Relaxed structures from a DFT study of CCCHO adsorbed on Ru(10-15)

They can include metastable forms and reference structures, such as a clean host or a free molecule. Learned potentials proposed many of the starting structures, and made any amorphous part.

A slab (C3HORu80), relaxed in rev-vdW-DF2 with the first 40 atoms held:
85
Lattice="12.5651 0 0 -1.1695 10.7792 0 0 0 22.5" pbc="T T F"
Ru 6.883 0.747 6
Ru 6.591 3.442 6
Ru 6.299 6.136 6
Ru 6.006 8.831 6
Ru 0.308 0.034 6.134
Ru 0.016 2.728 6.134
Ru -0.276 5.423 6.134
Ru -0.569 8.118 6.134
Ru 4.544 1.856 6.804
Ru 4.252 4.551 6.804
Ru 3.96 7.246 6.804
Ru 3.667 9.941 6.804
Ru 10.535 1.143 6.937
Ru 10.242 3.838 6.937
Ru 9.95 6.533 6.937
Ru 9.657 9.227 6.937
Ru 2.498 0.271 7.607
Ru 2.205 2.966 7.607
Ru 1.913 5.661 7.607
Ru 1.621 8.355 7.607
Ru 8.196 2.252 7.741
Ru 7.903 4.947 7.741
Ru 7.611 7.642 7.741
Ru 7.318 10.337 7.741
Ru 0.159 1.381 8.411
Ru -0.134 4.075 8.411
Ru -0.426 6.77 8.411
Ru -0.718 9.465 8.411
Ru 6.149 0.667 8.544
Ru 5.857 3.362 8.544
Ru 5.564 6.057 8.544
Ru 5.272 8.752 8.544
Ru 10.385 2.49 9.214
Ru 10.092 5.185 9.214
Ru 9.8 7.88 9.214
Ru 9.508 10.574 9.214
Ru 3.81 1.777 9.348
Ru 3.518 4.471 9.348
Ru 3.225 7.166 9.348
Ru 2.933 9.861 9.348
Ru 8.348 0.909 10.008
Ru 8.052 3.604 10.021
Ru 7.737 6.296 9.992
Ru 7.457 8.995 10.011
Ru 1.769 0.193 10.108
Ru 1.48 2.886 10.116
Ru 1.184 5.583 10.12
Ru 0.889 8.278 10.122
Ru 5.998 2.007 10.798
Ru 5.712 4.717 10.802
Ru 5.419 7.399 10.803
Ru 5.12 10.11 10.796
Ru 11.966 1.291 10.946
Ru 11.401 6.673 10.95
Ru 11.685 4.006 10.956
Ru 11.1 9.365 10.959
Ru 3.931 0.43 11.639
Ru 3.644 3.115 11.642
Ru 3.343 5.815 11.64
Ru 3.045 8.507 11.649
Ru 9.627 2.414 11.736
Ru 9.362 5.054 11.728
Ru 9.048 7.869 11.714
Ru 8.748 10.49 11.741
Ru 1.568 1.531 12.322
Ru 1.333 4.195 12.318
Ru 1.016 6.947 12.321
Ru 0.734 9.655 12.322
Ru 7.557 0.822 12.475
Ru 7.238 3.481 12.478
Ru 6.641 8.938 12.474
Ru 6.939 6.211 12.605
Ru 11.914 2.628 13.091
Ru 11.303 8.02 13.135
Ru 11.027 10.738 13.096
Ru 5.314 1.938 13.237
Ru 5.021 4.633 13.238
Ru 11.641 5.33 13.17
C 8.835 6.455 13.18
Ru 4.72 7.336 13.238
Ru 4.427 10.028 13.232
C 9.998 6.588 13.98
C 10.489 5.686 14.986
O 11.77 5.701 15.259
H 9.825 4.96 15.486

A slab (C3HORu80), relaxed in rev-vdW-DF2 with the first 40 atoms held:
85
Lattice="12.5651 0 0 -1.1695 10.7792 0 0 0 22.5" pbc="T T F"
Ru 6.883 0.747 6
Ru 6.591 3.442 6
Ru 6.299 6.136 6
Ru 6.006 8.831 6
Ru 0.308 0.034 6.134
Ru 0.016 2.728 6.134
Ru -0.276 5.423 6.134
Ru -0.569 8.118 6.134
Ru 4.544 1.856 6.804
Ru 4.252 4.551 6.804
Ru 3.96 7.246 6.804
Ru 3.667 9.941 6.804
Ru 10.535 1.143 6.937
Ru 10.242 3.838 6.937
Ru 9.95 6.533 6.937
Ru 9.657 9.227 6.937
Ru 2.498 0.271 7.607
Ru 2.205 2.966 7.607
Ru 1.913 5.661 7.607
Ru 1.621 8.355 7.607
Ru 8.196 2.252 7.741
Ru 7.903 4.947 7.741
Ru 7.611 7.642 7.741
Ru 7.318 10.337 7.741
Ru 0.159 1.381 8.411
Ru -0.134 4.075 8.411
Ru -0.426 6.77 8.411
Ru -0.718 9.465 8.411
Ru 6.149 0.667 8.544
Ru 5.857 3.362 8.544
Ru 5.564 6.057 8.544
Ru 5.272 8.752 8.544
Ru 10.385 2.49 9.214
Ru 10.092 5.185 9.214
Ru 9.8 7.88 9.214
Ru 9.508 10.574 9.214
Ru 3.81 1.777 9.348
Ru 3.518 4.471 9.348
Ru 3.225 7.166 9.348
Ru 2.933 9.861 9.348
Ru 8.342 0.908 10.01
Ru 8.059 3.608 10.003
Ru 7.751 6.294 10.025
Ru 7.475 8.985 9.999
Ru 1.77 0.19 10.121
Ru 1.474 2.878 10.111
Ru 1.173 5.588 10.109
Ru 0.886 8.281 10.104
Ru 6.004 2.022 10.797
Ru 5.702 4.696 10.814
Ru 5.406 7.416 10.813
Ru 5.131 10.091 10.795
Ru 11.973 1.296 10.934
Ru 11.673 3.993 10.937
Ru 11.383 6.697 10.927
Ru 11.09 9.379 10.931
Ru 3.933 0.427 11.649
Ru 3.617 3.106 11.645
Ru 3.367 5.82 11.592
Ru 3.027 8.517 11.641
Ru 9.037 7.797 11.747
Ru 9.62 2.408 11.752
Ru 9.313 5.105 11.758
Ru 8.739 10.488 11.751
Ru 1.579 1.514 12.324
Ru 0.696 9.616 12.328
Ru 1.265 4.217 12.372
Ru 0.97 6.911 12.396
Ru 7.543 0.818 12.476
Ru 7.32 3.491 12.47
Ru 6.944 6.207 12.496
Ru 6.735 8.941 12.463
Ru 11.863 2.6 13.085
Ru 11.516 5.317 13.107
Ru 11.284 8.071 13.08
Ru 11.006 10.726 13.074
Ru 5.318 1.975 13.227
Ru 4.446 9.992 13.221
Ru 4.968 4.614 13.276
Ru 4.669 7.345 13.272
C 3.361 5.831 13.679
C 1.945 5.744 13.867
C 1.185 4.821 14.648
O -0.134 4.964 14.861
H 1.694 4.123 15.33

A slab (C3HORu80), relaxed in rev-vdW-DF2 with the first 40 atoms held:
85
Lattice="12.5651 0 0 -1.1695 10.7792 0 0 0 22.5" pbc="T T F"
Ru 6.883 0.747 6
Ru 6.591 3.442 6
Ru 6.299 6.136 6
Ru 6.006 8.831 6
Ru 0.308 0.034 6.134
Ru 0.016 2.728 6.134
Ru -0.276 5.423 6.134
Ru -0.569 8.118 6.134
Ru 4.544 1.856 6.804
Ru 4.252 4.551 6.804
Ru 3.96 7.246 6.804
Ru 3.667 9.941 6.804
Ru 10.535 1.143 6.937
Ru 10.242 3.838 6.937
Ru 9.95 6.533 6.937
Ru 9.657 9.227 6.937
Ru 2.498 0.271 7.607
Ru 2.205 2.966 7.607
Ru 1.913 5.661 7.607
Ru 1.621 8.355 7.607
Ru 8.196 2.252 7.741
Ru 7.903 4.947 7.741
Ru 7.611 7.642 7.741
Ru 7.318 10.337 7.741
Ru 0.159 1.381 8.411
Ru -0.134 4.075 8.411
Ru -0.426 6.77 8.411
Ru -0.718 9.465 8.411
Ru 6.149 0.667 8.544
Ru 5.857 3.362 8.544
Ru 5.564 6.057 8.544
Ru 5.272 8.752 8.544
Ru 10.385 2.49 9.214
Ru 10.092 5.185 9.214
Ru 9.8 7.88 9.214
Ru 9.508 10.574 9.214
Ru 3.81 1.777 9.348
Ru 3.518 4.471 9.348
Ru 3.225 7.166 9.348
Ru 2.933 9.861 9.348
Ru 8.341 0.905 9.994
Ru 8.061 3.611 10.03
Ru 7.763 6.297 10.005
Ru 7.46 8.99 10.004
Ru 1.769 0.193 10.123
Ru 1.482 2.893 10.124
Ru 1.178 5.586 10.11
Ru 0.893 8.277 10.112
Ru 5.993 2.009 10.791
Ru 5.702 4.726 10.791
Ru 5.422 7.399 10.798
Ru 5.1 10.076 10.78
Ru 11.984 1.302 10.923
Ru 11.38 6.689 10.941
Ru 11.104 9.393 10.944
Ru 11.68 3.986 10.955
Ru 3.34 5.811 11.644
Ru 3.924 0.438 11.667
Ru 3.639 3.106 11.654
Ru 9.342 5.127 11.739
Ru 9.038 7.803 11.737
Ru 3.051 8.509 11.654
Ru 8.778 10.483 11.744
Ru 9.602 2.435 11.815
Ru 1.573 1.535 12.338
Ru 1.311 4.245 12.327
Ru 0.984 6.929 12.324
Ru 0.735 9.598 12.329
Ru 7.551 0.77 12.499
Ru 7.235 3.541 12.486
Ru 6.972 6.22 12.466
Ru 6.655 8.886 12.47
Ru 11.897 2.632 13.115
Ru 11.626 5.354 13.089
Ru 11.317 8.05 13.084
Ru 10.995 10.754 13.11
Ru 4.971 4.675 13.224
Ru 4.73 7.336 13.227
Ru 4.421 9.997 13.229
Ru 5.348 1.975 13.264
C 10.432 1.044 13.445
C 9.181 1.602 13.698
C 8.024 1.651 14.508
O 7.148 2.708 14.473
H 7.933 1.017 15.4

A slab (C3HORu80), relaxed in rev-vdW-DF2 with the first 40 atoms held:
85
Lattice="12.5651 0 0 -1.1695 10.7792 0 0 0 22.5" pbc="T T F"
Ru 6.883 0.747 6
Ru 6.591 3.442 6
Ru 6.299 6.136 6
Ru 6.006 8.831 6
Ru 0.308 0.034 6.134
Ru 0.016 2.728 6.134
Ru -0.276 5.423 6.134
Ru -0.569 8.118 6.134
Ru 4.544 1.856 6.804
Ru 4.252 4.551 6.804
Ru 3.96 7.246 6.804
Ru 3.667 9.941 6.804
Ru 10.535 1.143 6.937
Ru 10.242 3.838 6.937
Ru 9.95 6.533 6.937
Ru 9.657 9.227 6.937
Ru 2.498 0.271 7.607
Ru 2.205 2.966 7.607
Ru 1.913 5.661 7.607
Ru 1.621 8.355 7.607
Ru 8.196 2.252 7.741
Ru 7.903 4.947 7.741
Ru 7.611 7.642 7.741
Ru 7.318 10.337 7.741
Ru 0.159 1.381 8.411
Ru -0.134 4.075 8.411
Ru -0.426 6.77 8.411
Ru -0.718 9.465 8.411
Ru 6.149 0.667 8.544
Ru 5.857 3.362 8.544
Ru 5.564 6.057 8.544
Ru 5.272 8.752 8.544
Ru 10.385 2.49 9.214
Ru 10.092 5.185 9.214
Ru 9.8 7.88 9.214
Ru 9.508 10.574 9.214
Ru 3.81 1.777 9.348
Ru 3.518 4.471 9.348
Ru 3.225 7.166 9.348
Ru 2.933 9.861 9.348
Ru 8.346 0.906 10.007
Ru 8.041 3.599 10.006
Ru 7.744 6.292 10.007
Ru 7.465 8.993 10.023
Ru 1.762 0.195 10.109
Ru 1.477 2.886 10.111
Ru 1.184 5.579 10.121
Ru 0.894 8.278 10.118
Ru 6.003 2.013 10.801
Ru 5.699 4.7 10.78
Ru 5.428 7.401 10.81
Ru 5.114 10.111 10.801
Ru 11.963 1.3 10.944
Ru 11.688 4.003 10.945
Ru 11.402 6.694 10.919
Ru 11.091 9.378 10.951
Ru 3.924 0.421 11.643
Ru 3.636 3.12 11.649
Ru 3.052 8.512 11.638
Ru 9.625 2.408 11.736
Ru 9.357 5.086 11.749
Ru 3.337 5.822 11.653
Ru 8.76 10.51 11.726
Ru 9.033 7.8 11.765
Ru 1.567 1.539 12.325
Ru 1.32 4.21 12.327
Ru 0.99 6.925 12.335
Ru 0.719 9.63 12.324
Ru 7.55 0.847 12.467
Ru 7.245 3.502 12.475
Ru 6.978 6.221 12.541
Ru 6.656 8.931 12.53
Ru 11.905 2.664 13.086
Ru 11.569 5.366 13.108
Ru 11.304 8.032 13.111
Ru 11.039 10.736 13.089
Ru 5.309 1.946 13.229
Ru 5.023 4.645 13.22
Ru 4.677 7.319 13.243
Ru 4.396 10.044 13.238
C 9.81 6.408 13.396
C 8.582 7.01 13.732
O 7.345 8.842 14.561
C 8.203 7.928 14.76
H 8.621 7.837 15.779

A slab (C3HORu80), relaxed in rev-vdW-DF2 with the first 40 atoms held:
85
Lattice="12.5651 0 0 -1.1695 10.7792 0 0 0 22.5" pbc="T T F"
Ru 6.883 0.747 6
Ru 6.591 3.442 6
Ru 6.299 6.136 6
Ru 6.006 8.831 6
Ru 0.308 0.034 6.134
Ru 0.016 2.728 6.134
Ru -0.276 5.423 6.134
Ru -0.569 8.118 6.134
Ru 4.544 1.856 6.804
Ru 4.252 4.551 6.804
Ru 3.96 7.246 6.804
Ru 3.667 9.941 6.804
Ru 10.535 1.143 6.937
Ru 10.242 3.838 6.937
Ru 9.95 6.533 6.937
Ru 9.657 9.227 6.937
Ru 2.498 0.271 7.607
Ru 2.205 2.966 7.607
Ru 1.913 5.661 7.607
Ru 1.621 8.355 7.607
Ru 8.196 2.252 7.741
Ru 7.903 4.947 7.741
Ru 7.611 7.642 7.741
Ru 7.318 10.337 7.741
Ru 0.159 1.381 8.411
Ru -0.134 4.075 8.411
Ru -0.426 6.77 8.411
Ru -0.718 9.465 8.411
Ru 6.149 0.667 8.544
Ru 5.857 3.362 8.544
Ru 5.564 6.057 8.544
Ru 5.272 8.752 8.544
Ru 10.385 2.49 9.214
Ru 10.092 5.185 9.214
Ru 9.8 7.88 9.214
Ru 9.508 10.574 9.214
Ru 3.81 1.777 9.348
Ru 3.518 4.471 9.348
Ru 3.225 7.166 9.348
Ru 2.933 9.861 9.348
Ru 8.338 0.91 10.014
Ru 8.046 3.614 10.003
Ru 7.763 6.307 10.016
Ru 7.451 8.984 9.997
Ru 1.766 0.196 10.118
Ru 1.474 2.892 10.113
Ru 1.179 5.572 10.121
Ru 0.896 8.27 10.107
Ru 5.992 2.023 10.796
Ru 5.703 4.703 10.8
Ru 5.419 7.409 10.801
Ru 5.132 10.094 10.804
Ru 11.987 1.302 10.945
Ru 11.124 9.36 10.93
Ru 11.681 3.972 10.954
Ru 11.374 6.687 10.951
Ru 3.929 0.428 11.642
Ru 3.631 3.122 11.647
Ru 3.341 5.811 11.643
Ru 3.054 8.501 11.642
Ru 9.607 2.428 11.702
Ru 9.33 5.114 11.735
Ru 8.751 10.557 11.718
Ru 9.068 7.791 11.812
Ru 1.611 1.564 12.335
Ru 1.266 4.214 12.338
Ru 0.995 6.918 12.326
Ru 0.754 9.6 12.322
Ru 7.517 0.859 12.48
Ru 7.262 3.52 12.469
Ru 6.941 6.173 12.481
Ru 6.641 8.912 12.601
Ru 11.115 10.697 13.042
Ru 11.597 5.348 13.097
Ru 11.373 8.021 13.106
Ru 5.302 1.95 13.234
Ru 11.797 2.57 13.155
Ru 5.014 4.636 13.236
Ru 4.722 7.327 13.239
Ru 4.419 10.027 13.235
C 8.542 9.155 13.268
C 9.246 10.267 13.826
C 10.009 0.577 14.668
O 10.636 1.701 14.693
H 9.182 0.462 15.392
